Relaxed surfaces of GdAu3O6 (I41/a)

Miller indices refer to the conventional cell with roughly a = 6.0 Å, c = 30.0 Å. A slab's termination, or an adsorbate's site, needn't be the most stable one. Unless it was free, the lattice is the bulk crystal's, which may come from another functional.

A (213) slab (48 Au, 16 Gd and 96 O atoms, net moment 112 μB), relaxed in r2SCAN with the first 75 atoms held:
160
Lattice="13.4766 0 0 -1.3477 15.7083 0 0 0 25.9554" pbc="T T F"
O 3.058 1.132 11.04
O 10.463 0.18 11.146
O 6.88 6.39 11.127
O 5.206 10.57 11.131
O 1.253 5.392 11.344
O 11.987 6.439 11.31
Gd 0 11.319 11.307
Gd 5.391 0.524 11.393
O 7.723 1.227 11.397
O 11.944 9.114 11.519
O 2.368 11.661 11.546
O 7.767 3.814 11.573
O 4.137 5.465 11.618
Au 5.368 12.534 11.596
Au 10.781 2.081 11.675
Au 5.983 4.707 11.697
Au 12.885 4.695 11.653
Au 3.369 9.935 11.675
Au 10.107 9.935 11.675
O 2.601 14.405 11.732
Au 0.756 15.164 11.654
Au 7.33 15.176 11.698
O 0.319 0.349 11.778
Au 1.371 7.337 11.755
O 4.37 8.21 11.805
O 8.271 10.757 11.832
O 0.363 2.935 11.954
Gd 2.695 3.638 11.958
Gd 6.738 8.552 12.044
O 8.228 13.432 12.041
O 5.485 14.479 12.007
O 11.1 3.982 12.205
O 1.532 9.301 12.22
O -0.142 13.48 12.223
O 5.028 3.03 12.311
O 9.107 8.374 12.421
Au 12.106 7.641 12.899
Au 8.086 2.428 12.978
Au 2.718 12.923 13.056
O 5.718 12.19 13.534
O 11.144 1.826 13.644
O 1.49 7.084 13.732
O -0.185 11.264 13.735
O 5.072 0.874 13.75
O 9.339 6.086 13.948
O 6.596 7.132 13.914
Gd 8.086 12.013 13.911
Gd 0 1.218 13.997
O 2.332 1.921 14.001
O 6.553 9.808 14.123
O 2.377 4.507 14.177
O 12.223 6.159 14.223
O 10.454 12.354 14.15
Au -0.023 13.228 14.2
Au 10.189 0.149 14.258
Au 3.287 0.161 14.303
Au 5.391 2.775 14.28
Au 0.592 5.4 14.302
Au 7.494 5.389 14.257
Au 4.717 10.629 14.28
Au 11.455 10.629 14.28
O 10.687 15.099 14.337
O 8.405 1.042 14.383
Au 9.457 8.03 14.359
O 12.456 8.904 14.41
O 2.88 11.45 14.437
O 8.449 3.629 14.559
Gd 10.781 4.332 14.563
Gd 1.348 9.246 14.648
O 2.837 14.126 14.646
O 0.094 15.172 14.612
O 5.709 4.676 14.809
O 9.618 9.994 14.824
O 7.944 14.174 14.828
O 13.114 3.724 14.916
O 9.324 4.134 8.263
O 11.449 5.787 8.38
O 3.04 10.758 8.416
O 0.825 15.438 8.405
O 6.698 4.488 8.53
O 8.438 0.525 8.568
O 10.543 10.031 8.558
O 4.3 5.755 8.68
Au 9.441 6.058 8.712
O 12.924 0.604 8.816
Au 11.211 3.825 8.867
Gd 5.154 10.456 8.883
O 7.586 10.979 8.883
Au -0.864 14.613 8.924
Au 6.87 6.438 8.957
O 3.925 8.485 8.995
Au 8.723 9.331 9.01
Au 10.717 11.9 9.028
Au 6.073 14.555 9.038
Gd 9.265 15.61 8.975
Au 2.65 1.452 9.121
Au 4.872 3.888 9.076
Au 2.011 9.237 9.099
O 7.906 13.71 9.068
O 10.781 13.864 9.09
O 4.335 15.398 9.18
O 13.092 3.386 9.26
O 9.92 7.817 9.346
Gd 7.924 2.637 9.416
O 6.94 8.466 9.444
O 0.155 9.936 9.42
O -0.214 12.857 9.395
Gd 12.279 7.997 9.52
O 5.723 2.123 9.616
O 3.056 3.333 9.64
O 5.217 12.792 9.6
O 10.435 2.183 9.671
O 1.103 7.575 9.771
Au 4.098 6.939 10.26
Au -0.054 1.779 10.38
Au 8.039 12.226 10.412
O 11.074 11.538 10.954
O 3.734 9.02 14.987
Au 6.763 8.337 15.541
Au 2.725 3.076 15.571
Au 10.714 13.597 15.691
O 0.242 12.963 16.174
O 5.719 2.677 16.294
O 13.262 1.135 16.417
O 9.545 7.811 16.37
Gd 2.516 12.547 16.444
O 1.128 7.445 16.512
O 7.825 12.123 16.531
Gd 8.211 2.222 16.557
O 10.613 2.775 16.649
O 1.197 10.584 16.551
O 2.99 1.474 16.73
O 10.577 5.405 16.651
O 4.834 12.718 16.725
Au 8.724 6.051 16.95
O 3.852 6.64 16.882
O 6.86 6.831 16.87
Au 4.007 8.599 16.903
Au -0.674 11.298 16.857
O 10.895 12.05 16.946
Au 11.351 0.864 16.969
Gd 5.501 4.944 16.969
Au 6.066 11.21 16.966
Au 7.897 14.144 17.007
Au 4.901 1.042 17.101
Au 2.052 5.823 17.103
O 7.216 9.582 17.06
Gd 9.683 10.077 17.086
O 3.202 4.188 17.196
Au 5.333 14.507 17.249
O 10.419 14.689 17.311
O 9.45 0.399 17.425
Au 0.533 2.725 17.362
Au 11.986 4.12 17.355
O 7.735 4.328 17.385
O 4.265 10.455 17.397
O 6.813 0.738 17.641
O 11.775 9.776 17.551
O 3.321 14.794 17.59
O 0.47 4.764 17.874

A (001) slab (12 Au, 4 Gd and 24 O atoms, net moment 28 μB), relaxed in r2SCAN with the first 14 atoms held:
40
Lattice="6.0269 0 0 0 6.0269 0 0 0 29.539" pbc="T T F"
Gd 0 4.52 12.406
O 4.683 0.469 12.675
O 1.344 2.544 12.675
Au 3.097 3.029 13.506
Au 2.93 6.011 13.506
O 4.801 3.748 14.259
O 1.226 5.292 14.259
O 3.785 0.281 15.28
O 2.242 2.733 15.28
Au 1.523 4.437 16.033
Au 4.504 4.604 16.033
O 1.038 0.163 16.864
O 4.989 2.851 16.864
Gd 3.013 1.507 17.133
O 1.373 4.386 7.683
O 4.654 4.655 7.683
Au 5.931 3.224 8.476
Au 0.096 5.816 8.476
O 1.763 0.562 9.231
O 4.264 2.452 9.231
Gd 3.013 4.52 9.438
O 1.156 3.202 10.139
O 4.871 5.838 10.139
Au 1.539 1.477 10.981
Au 4.488 1.536 10.981
O 4.037 3.35 11.732
O 1.99 5.69 11.732
O 1.844 3.497 17.807
O 4.183 5.544 17.807
Au 0.029 3.046 18.558
Au 5.998 5.994 18.558
O 1.695 0.351 19.4
O 4.332 2.663 19.4
Gd 3.013 4.52 20.101
O 0.945 3.269 20.308
O 5.082 5.771 20.308
Au 4.309 1.411 21.063
Au 1.718 1.603 21.063
O 2.879 0.133 21.856
O 3.148 2.88 21.856

A (213) slab (48 Au, 16 Gd and 96 O atoms, net moment 112.6 μB), relaxed in r2SCAN with the first 72 atoms held:
160
Lattice="13.4766 0 0 -1.3477 15.7083 0 0 0 25.32" pbc="T T F"
O 12.035 4.005 10.708
O 9.292 5.051 10.674
Gd 10.781 9.931 10.672
Gd 1.348 14.845 10.757
O 3.68 15.548 10.761
O 5.072 2.426 10.938
O 9.249 7.726 10.883
O -0.327 10.273 10.91
Au 8.086 0.694 11.04
Au 10.189 3.307 11.017
O 1.442 4.078 10.983
Au 0.674 8.548 11.04
Au 7.412 8.548 11.04
Au 2.672 11.146 10.961
Au 11.537 13.776 11.018
Au 3.287 3.319 11.062
Au 12.152 5.949 11.12
O -0.094 13.018 11.097
Au 4.635 13.788 11.063
O 9.752 14.67 11.143
O 1.675 6.823 11.17
O 5.575 9.369 11.197
O 11.144 1.548 11.319
Gd 0 2.251 11.323
Gd 4.043 7.164 11.409
O 5.533 12.045 11.406
O 2.79 13.091 11.372
O 8.405 2.595 11.57
O 12.314 7.913 11.585
O 10.639 12.093 11.588
O 2.332 1.643 11.676
O 6.411 6.987 11.786
Au 5.391 1.041 12.342
Au 9.411 6.254 12.264
Au 0.023 11.535 12.421
O 3.022 10.803 12.899
O 8.449 0.438 13.009
O 12.271 5.696 13.097
O 10.596 9.876 13.1
O 1.029 15.195 13.115
O 6.644 4.698 13.313
O 3.901 5.745 13.279
Gd 5.391 10.625 13.276
O 13.114 0.534 13.366
Gd 9.434 15.539 13.362
O 13.158 3.12 13.542
O 3.858 8.42 13.488
O 7.759 10.967 13.515
Au 2.695 1.387 13.645
Au 4.799 4.001 13.622
O 9.528 4.771 13.588
Au 2.021 9.242 13.645
Au 8.76 9.242 13.645
Au 10.758 11.84 13.565
Au 6.146 14.47 13.623
Au 11.373 4.013 13.666
Au 6.761 6.643 13.724
O 7.992 13.712 13.702
Au -0.756 14.482 13.667
O 4.362 15.363 13.747
O 9.761 7.516 13.774
O 0.185 10.063 13.801
O 5.753 2.241 13.923
Gd 8.086 2.944 13.927
Gd 12.129 7.858 14.013
O 0.142 12.738 14.01
O 10.876 13.785 13.976
O 3.014 3.288 14.174
O 6.923 8.607 14.189
O 5.249 12.787 14.193
O 10.418 2.336 14.28
O 1.021 7.68 14.39
O 9.129 4.391 7.818
O 0.438 9.361 7.757
O 7.955 8.425 7.948
O 11.609 13.945 7.895
O 6.678 3.013 7.954
O 4.001 3.141 7.97
O 4.459 14.84 7.989
O 1.457 4.314 8.074
O 8.867 14.843 8.221
Au 8.495 2.625 8.349
Gd 2.524 9.044 8.285
O 5.014 9.492 8.29
O 1.235 7.088 8.374
Au 6.12 7.766 8.415
Au 8.08 10.34 8.358
O 5.236 12.285 8.421
O 8.082 12.323 8.441
Au 9.892 13.111 8.351
Au 3.419 13.156 8.411
Gd 6.608 14.164 8.444
Au 2.169 2.495 8.458
Au 4.241 5.041 8.511
Au -0.659 7.9 8.457
O 10.327 1.946 8.566
O 1.684 14.007 8.552
Au 12.1 15.684 8.559
O 7.121 6.115 8.7
O 11.017 8.655 8.736
Gd 5.279 1.294 8.809
Gd 9.364 6.455 8.826
O 4.299 7.047 8.913
O 10.675 11.415 8.915
O 3.053 0.761 8.981
O 0.37 1.88 9.011
O 2.556 11.386 8.959
O 7.73 0.883 9.055
O 11.84 6.269 9.163
Au 1.383 5.542 9.629
Au 10.709 0.374 9.742
Au 5.375 10.81 9.776
O 8.361 10.146 10.316
O 4.202 4.994 10.57
O 2.543 9.166 10.554
O 6.465 14.461 10.641
O -0.987 15.497 10.552
Au 0.013 1.693 14.926
Au 4.072 6.936 14.898
Au 7.997 12.207 15.052
O 11.065 11.483 15.529
O 3.021 1.277 15.662
O 6.879 6.394 15.731
O 9.188 15.368 15.741
Gd -0.134 11.36 15.782
Gd 5.502 0.818 15.906
O 5.108 10.727 15.934
O 7.933 1.356 15.967
O 0.26 0.089 16.093
O 7.936 3.971 16.081
O 11.79 9.007 16.073
O 4.199 5.419 16.21
O 2.128 11.28 16.154
Au 6.068 4.629 16.315
Au 1.26 7.085 16.32
Au 3.361 9.765 16.338
Au 9.988 9.92 16.286
O 8.129 10.678 16.325
Au 7.276 15.153 16.324
Gd 2.841 3.556 16.359
O 4.52 8.159 16.428
Au 5.181 12.751 16.398
O 0.615 2.797 16.468
Gd 6.944 8.658 16.46
Au 0.831 15.355 16.451
Au 2.629 13.091 16.623
O 1.555 8.982 16.702
O 7.647 13.267 16.682
Au 11.307 1.154 16.793
Au 9.308 2.616 16.796
O 5.063 2.911 16.758
O 5.377 14.717 16.812
O 1.141 5.228 16.926
O 0.58 13.379 16.907
O 9.001 8.385 17.019
O 2.744 15.034 16.974
Au 11.826 7.294 17.095
Au 12.895 4.22 17.194
O 11.308 3.041 17.579
O 11.865 5.641 18.055

A (213) slab (48 Au, 16 Gd and 96 O atoms, net moment 112.9 μB), relaxed in r2SCAN with the first 72 atoms held:
160
Lattice="13.4766 0 0 -1.3477 15.7083 0 0 0 25.32" pbc="T T F"
O 12.035 4.005 10.708
O 9.292 5.051 10.674
Gd 10.781 9.931 10.672
Gd 1.348 14.845 10.757
O 3.68 15.548 10.761
O 5.072 2.426 10.938
O 9.249 7.726 10.883
O -0.327 10.273 10.91
Au 8.086 0.694 11.04
Au 10.189 3.307 11.017
O 1.442 4.078 10.983
Au 0.674 8.548 11.04
Au 7.412 8.548 11.04
Au 2.672 11.146 10.961
Au 11.537 13.776 11.018
Au 3.287 3.319 11.062
Au 12.152 5.949 11.12
O -0.094 13.018 11.097
Au 4.635 13.788 11.063
O 9.752 14.67 11.143
O 1.675 6.823 11.17
O 5.575 9.369 11.197
O 11.144 1.548 11.319
Gd 0 2.251 11.323
Gd 4.043 7.164 11.409
O 5.533 12.045 11.406
O 2.79 13.091 11.372
O 8.405 2.595 11.57
O 12.314 7.913 11.585
O 10.639 12.093 11.588
O 2.332 1.643 11.676
O 6.411 6.987 11.786
Au 5.391 1.041 12.342
Au 9.411 6.254 12.264
Au 0.023 11.535 12.421
O 3.022 10.803 12.899
O 8.449 0.438 13.009
O 12.271 5.696 13.097
O 10.596 9.876 13.1
O 1.029 15.195 13.115
O 6.644 4.698 13.313
O 3.901 5.745 13.279
Gd 5.391 10.625 13.276
O 13.114 0.534 13.366
Gd 9.434 15.539 13.362
O 13.158 3.12 13.542
O 3.858 8.42 13.488
O 7.759 10.967 13.515
Au 2.695 1.387 13.645
Au 4.799 4.001 13.622
O 9.528 4.771 13.588
Au 2.021 9.242 13.645
Au 8.76 9.242 13.645
Au 10.758 11.84 13.565
Au 6.146 14.47 13.623
Au 11.373 4.013 13.666
Au 6.761 6.643 13.724
O 7.992 13.712 13.702
Au -0.756 14.482 13.667
O 4.362 15.363 13.747
O 9.761 7.516 13.774
O 0.185 10.063 13.801
O 5.753 2.241 13.923
Gd 8.086 2.944 13.927
Gd 12.129 7.858 14.013
O 0.142 12.738 14.01
O 10.876 13.785 13.976
O 3.014 3.288 14.174
O 6.923 8.607 14.189
O 5.249 12.787 14.193
O 10.418 2.336 14.28
O 1.021 7.68 14.39
O 0.384 9.306 7.673
O 9.119 4.398 7.813
O 6.676 3.011 7.94
O 11.6 13.988 7.863
O 4 3.147 7.968
O 7.955 8.413 7.951
O 4.442 14.832 7.996
O 1.452 4.321 8.074
O 8.85 14.87 8.206
Au 8.491 2.629 8.349
Gd 2.628 9.009 8.327
O 4.983 9.493 8.298
Au 8.077 10.354 8.313
Au 9.879 13.154 8.317
O 1.239 7.118 8.391
Au 6.115 7.773 8.408
O 5.229 12.284 8.421
O 8.08 12.349 8.413
Au 3.409 13.144 8.408
Gd 6.598 14.163 8.439
Au 2.168 2.504 8.458
Au 4.222 5.058 8.495
Au 12.784 7.899 8.468
Au 13.445 0.003 8.551
O 10.325 1.958 8.573
O 1.674 13.995 8.553
O 7.111 6.119 8.694
O 10.977 8.651 8.747
Gd 5.271 1.299 8.81
Gd 9.33 6.504 8.825
O 4.266 7.074 8.902
O 2.55 11.359 8.949
O 10.766 11.511 8.881
O 3.048 0.765 8.98
O 0.37 1.9 9.02
O 7.726 0.888 9.054
O 11.865 6.273 9.157
Au 1.386 5.546 9.629
Au 10.707 0.38 9.743
Au 5.378 10.814 9.779
O 8.387 10.136 10.335
O -0.986 15.496 10.549
O 4.192 4.998 10.567
O 2.548 9.163 10.561
O 6.464 14.462 10.638
Au 0.013 1.693 14.926
Au 4.071 6.937 14.899
Au 7.996 12.207 15.051
O 11.065 11.489 15.526
O 3.02 1.278 15.661
O 6.879 6.395 15.734
O 9.188 15.369 15.738
Gd -0.131 11.352 15.788
Gd 5.502 0.821 15.908
O 5.11 10.729 15.931
O 7.933 1.359 15.966
O 0.261 0.088 16.09
O 7.935 3.972 16.079
O 11.799 9.019 16.069
O 2.131 11.286 16.146
O 4.198 5.421 16.21
Au 6.066 4.631 16.315
Au 1.258 7.092 16.334
Au 3.361 9.769 16.338
Au 9.99 9.924 16.283
O 8.13 10.677 16.325
Au 7.276 15.156 16.323
Gd 2.837 3.56 16.36
O 4.519 8.162 16.428
Au 5.182 12.752 16.398
Au 0.831 15.354 16.45
O 0.612 2.795 16.468
Gd 6.945 8.656 16.459
Au 2.631 13.094 16.621
O 1.553 8.994 16.706
O 7.646 13.269 16.681
Au 11.304 1.157 16.791
Au 9.307 2.62 16.796
O 5.061 2.912 16.758
O 5.378 14.72 16.812
O 1.143 5.226 16.929
O 0.579 13.378 16.905
O 9.007 8.388 17.016
O 2.744 15.037 16.977
Au 11.834 7.301 17.091
Au 12.894 4.223 17.191
O 11.302 3.046 17.577
O 11.869 5.647 18.051

A (112) slab (36 Au, 12 Gd and 72 O atoms, net moment 80 μB), relaxed in r2SCAN with the first 47 atoms held:
120
Lattice="8.5234 0 0 0 15.7661 0 0 0 27.8227" pbc="T T F"
O 3.517 11.139 11.793
O 3.056 0.589 11.928
O 1.628 6.908 11.927
Au 6.44 10.339 11.856
Au 2.201 2.424 11.97
O 2.75 13.782 12.014
O 1.387 4.239 12.069
O 4.765 6.832 12.197
O 0.849 9.353 12.295
Au 4.309 4.889 12.539
Gd 5.327 1.09 12.652
Gd 3.196 8.974 12.652
Au 4.332 12.74 12.653
O 3.914 2.961 12.844
O 7.598 0.285 13.01
O 6.045 11.826 13.12
O 5.544 9.112 13.155
Au 6.393 7.307 13.291
Au 2.131 15.19 13.291
O 7.241 5.503 13.427
O 6.74 2.788 13.463
O 5.187 14.329 13.572
O 0.347 11.653 13.738
Au 8.453 1.874 13.93
Gd 1.065 5.641 13.93
Gd 7.458 13.524 13.93
Au 8.476 9.725 14.043
O 3.413 5.261 14.287
O 8.02 7.782 14.385
O 2.875 10.376 14.514
O 1.512 0.832 14.568
Au 2.061 12.19 14.612
Au 6.345 4.275 14.726
O 2.634 7.706 14.656
O 1.206 14.025 14.655
O 0.744 3.475 14.789
O 4.88 0.715 14.985
Au 4.262 6.731 15.343
Au 4.262 14.614 15.343
O 3.643 12.747 15.7
O 7.779 9.987 15.896
O 5.889 5.756 16.03
Au 2.179 9.187 15.959
O 7.318 15.203 16.031
Au 6.463 1.272 16.073
O 7.011 12.63 16.117
O 5.648 3.087 16.172
O 0.23 12.156 7.886
O 8.436 4.205 8.003
O 7.383 1.849 8.159
Au 6.537 3.711 8.243
O 5.708 5.451 8.166
Au 0.053 6.196 8.181
O 0.413 8.153 8.17
O 7.027 14.711 8.245
O 2.361 13.665 8.339
O 5.418 10.281 8.408
Au 0.383 14.132 8.413
Gd 7.566 10.188 8.652
Gd 1.052 2.264 8.811
Au 1.988 11.777 8.852
O 3.238 1.366 9.04
O 2.966 6.621 9.222
Au 2.126 8.43 9.209
Au 6.418 0.536 9.275
O 2.48 3.961 9.313
O 1.23 10.138 9.526
O 0.957 15.706 9.464
O 4.705 12.787 9.628
Au 4.174 2.995 9.778
Gd 5.327 6.753 9.822
Au 4.285 10.844 9.904
Gd 3.299 14.94 9.946
O 7.671 6.396 10.194
O 3.796 8.897 10.268
O 5.705 1.96 10.486
O 6.911 8.864 10.547
O 7.257 11.534 10.487
Au 6.393 13.318 10.543
Au 2.082 5.444 10.59
O 5.501 15.131 10.645
O 4.989 4.614 10.69
O 0.52 1.952 10.991
Au 8.512 7.867 11.245
Au 8.516 0.037 11.252
O 7.998 13.909 11.588
O 0.511 5.637 16.349
O 5.091 8.224 16.403
Au 0.059 3.69 16.642
Au 0.082 11.597 16.725
Gd 1.09 15.644 16.838
O 8.188 1.769 16.932
Gd 7.453 7.868 17.047
O 1.791 10.672 17.224
O 3.395 14.907 17.161
O 1.348 7.958 17.317
Au 6.375 14.056 17.391
Au 2.127 6.123 17.457
O 1.062 13.208 17.454
O 2.913 4.297 17.573
O 2.465 1.583 17.787
Gd 3.277 12.377 17.816
Gd 5.296 4.471 18.015
Au 4.207 0.784 18.122
Au 4.258 8.462 18.182
O 4.49 10.427 18.197
O 7.642 3.818 18.408
O 3.804 6.562 18.446
O 5.841 15.585 18.538
O 6.992 9.24 18.614
O 6.772 6.268 18.66
O 5.371 12.868 18.66
Au 6.281 11.051 18.802
O 4.811 2.489 18.862
Au 2.039 3.138 18.956
O 0.762 15.279 19.041
Au 0.013 13.558 19.406
Au 8.295 5.336 19.45
O 7.862 11.769 19.735
O 1.326 4.418 20.215

A (110) slab (36 Au, 12 Gd and 72 O atoms, net moment 82 μB), relaxed in r2SCAN with the first 45 atoms held:
120
Lattice="8.5234 0 0 -4.2617 15.1791 0 0 0 28.5869" pbc="T T F"
O 2.634 8.343 11.952
O -1.512 13.479 12.028
O 6.74 3.285 12.132
O 3.413 5.889 12.258
O 7.598 0.753 12.374
O -0.744 10.874 12.529
Au -0.07 2.531 12.829
Au 2.179 10.121 12.806
Au 2.131 0 12.877
Au 6.345 5.058 12.947
Au 4.262 7.59 12.877
Au 0.07 12.648 12.924
O 0.744 4.305 13.224
O 0.925 14.426 13.38
O 5.11 9.29 13.495
O 1.783 11.894 13.621
O 1.512 1.701 13.725
O 5.889 6.836 13.802
Gd -1.065 9.021 13.942
Gd 3.196 13.747 13.942
O 0.503 6.836 14.083
O 4.88 1.701 14.159
O 4.609 11.894 14.263
O 1.282 9.29 14.389
O -3.056 14.426 14.504
O 5.648 4.305 14.66
Au 0.048 5.058 14.937
Au 4.262 0 15.008
Au 2.131 7.59 15.008
Au -2.201 12.648 14.96
Au 6.463 2.531 15.055
Au 4.214 10.121 15.078
O -1.387 10.874 15.355
O 7.318 0.753 15.511
O 2.98 5.889 15.626
O -0.347 3.285 15.752
O 3.759 8.343 15.933
O -0.619 13.479 15.856
Gd 1.065 1.432 16.073
Gd 5.327 6.158 16.073
O -1.628 8.343 16.213
O 2.75 13.479 16.29
O 2.478 3.285 16.394
O -0.849 5.889 16.52
O 3.337 0.753 16.635
O 2.989 3.762 7.447
O -1.28 8.467 7.463
O 2.857 13.515 7.85
O 3.786 10.739 8.339
Au 4.426 2.825 8.365
Au 0.177 7.628 8.448
Au -1.947 9.999 8.411
Au 2.164 5.06 8.606
Au 4.407 12.572 8.602
Au 2.094 15.139 8.6
O 5.288 4.442 9.055
O -2.317 11.872 9.058
O -3.254 14.314 9.22
O 1.022 9.397 9.264
O 5.593 1.619 9.394
O 1.652 6.786 9.511
Gd 3.318 9.113 9.696
Gd -1.138 13.652 9.892
O 0.535 1.734 10.028
O 4.725 6.975 9.963
O 0.366 11.907 10.006
O 5.696 9.366 10.112
O 1.4 4.309 10.334
O 1.111 14.405 10.461
Au 4.352 5.121 10.644
Au 2.207 2.522 10.7
Au -2.069 7.616 10.715
Au 2.073 12.655 10.744
Au 0.019 10.123 10.815
Au -4.248 15.159 10.753
O 2.929 10.885 11.124
O 3.038 0.76 11.227
O 3.962 3.281 11.322
O -1.279 5.903 11.37
O -0.403 8.331 11.644
O 3.664 13.455 11.618
Gd 5.336 1.436 11.769
Gd 1.091 6.203 11.785
O 3.521 10.888 16.776
Au 4.189 2.566 17.082
Au -0.008 7.594 17.12
Au -2.065 10.122 17.095
Au 2.135 15.165 17.11
Au 2.061 5.029 17.199
Au 4.354 12.657 17.179
O 4.984 4.34 17.578
O -3.301 14.423 17.628
O 0.859 9.286 17.74
O 5.835 1.758 17.868
O -2.461 11.908 17.901
O 1.589 6.811 18.043
Gd -1.07 13.851 18.124
Gd 3.275 9.186 18.277
O 0.579 1.661 18.417
O 4.689 6.869 18.454
O 5.618 9.295 18.722
O 1.182 14.408 18.744
O 1.307 4.168 18.873
O 0.161 11.973 19.029
Au 4.168 15.176 19.244
Au 2.191 2.392 19.296
Au 4.157 5.102 19.279
Au 6.398 7.522 19.329
Au 2.004 12.607 19.318
Au -0.04 10.034 19.406
O 3.11 0.586 19.546
O 2.682 10.775 19.558
O 3.726 13.369 19.846
O -1.377 5.812 19.95
Gd 5.235 1.343 19.968
Gd 0.784 6.042 20.035
O 3.86 3.254 20.053
O -0.371 8.186 20.085
O 7.259 0.885 20.515
O 2.955 5.979 20.571
